Relaxed surfaces of ScAsTiP (P4/nmm)

Miller indices refer to the conventional cell with roughly a = 3.7 Å, c = 10.5 Å. A slab's termination, or an adsorbate's site, needn't be the most stable one. Unless it was free, the lattice is the bulk crystal's, which may come from another functional.

A (001) slab (2 As, 2 P, 2 Sc and 2 Ti atoms), relaxed in RPBE:
8
Lattice="3.7368 0 0 0 3.7368 0 0 0 23.0166" pbc="T T F"
As 0.934 0.934 7.344
Ti 2.803 2.803 7.81
Sc 0.934 0.934 10.201
P 2.803 2.803 10.183
P 0.934 0.934 12.833
Sc 2.803 2.803 12.815
Ti 0.934 0.934 15.207
As 2.803 2.803 15.673

A (001) slab with H added as an adsorbate (8 As, 1 H, 8 P, 8 Sc and 8 Ti atoms), relaxed in RPBE with the first 16 atoms held:
33
Lattice="7.4736 0 0 0 7.4736 0 0 0 23.0166" pbc="T T F"
As 0.934 0.934 6.094
As 4.671 0.934 6.094
As 0.934 4.671 6.094
As 4.671 4.671 6.094
Ti 2.803 2.803 6.56
Ti 6.539 2.803 6.56
Ti 2.803 6.539 6.56
Ti 6.539 6.539 6.56
P 2.803 2.803 8.933
P 6.539 2.803 8.933
P 2.803 6.539 8.933
P 6.539 6.539 8.933
Sc 0.934 0.934 8.951
Sc 4.671 0.934 8.951
Sc 0.934 4.671 8.951
Sc 4.671 4.671 8.951
P 0.934 0.934 11.582
P 4.67 0.934 11.597
Sc 2.79 2.79 11.574
Sc 6.55 2.791 11.574
P 0.934 4.67 11.597
P 4.67 4.67 11.583
Sc 2.791 6.55 11.574
Sc 6.55 6.55 11.574
Ti 4.672 0.935 13.977
Ti 0.935 4.672 13.977
Ti 4.67 4.67 13.954
Ti 0.931 0.931 14.094
As 2.816 2.816 14.423
As 6.525 2.818 14.422
As 2.818 6.525 14.422
As 6.523 6.523 14.421
H 0.947 0.947 15.836

A (001) slab with CO added as an adsorbate (8 As, 1 C, 1 O, 8 P, 8 Sc and 8 Ti atoms), relaxed in RPBE with the first 16 atoms held:
34
Lattice="7.4736 0 0 0 7.4736 0 0 0 23.0166" pbc="T T F"
As 0.934 0.934 6.094
As 4.671 0.934 6.094
As 0.934 4.671 6.094
As 4.671 4.671 6.094
Ti 2.803 2.803 6.56
Ti 6.539 2.803 6.56
Ti 2.803 6.539 6.56
Ti 6.539 6.539 6.56
P 2.803 2.803 8.933
P 6.539 2.803 8.933
P 2.803 6.539 8.933
P 6.539 6.539 8.933
Sc 0.934 0.934 8.951
Sc 4.671 0.934 8.951
Sc 0.934 4.671 8.951
Sc 4.671 4.671 8.951
P 0.938 0.934 11.561
P 4.675 0.934 11.584
Sc 2.793 2.788 11.576
Sc 6.558 2.789 11.576
P 0.938 4.671 11.583
P 4.675 4.671 11.586
Sc 2.793 6.554 11.576
Sc 6.558 6.554 11.576
Ti 0.943 0.934 14.04
Ti 4.679 0.934 13.954
Ti 0.94 4.671 13.954
Ti 4.678 4.671 13.959
As 2.825 2.818 14.421
As 6.532 2.817 14.42
As 2.825 6.524 14.421
As 6.532 6.525 14.42
C 0.944 0.934 16.192
O 0.945 0.934 17.345
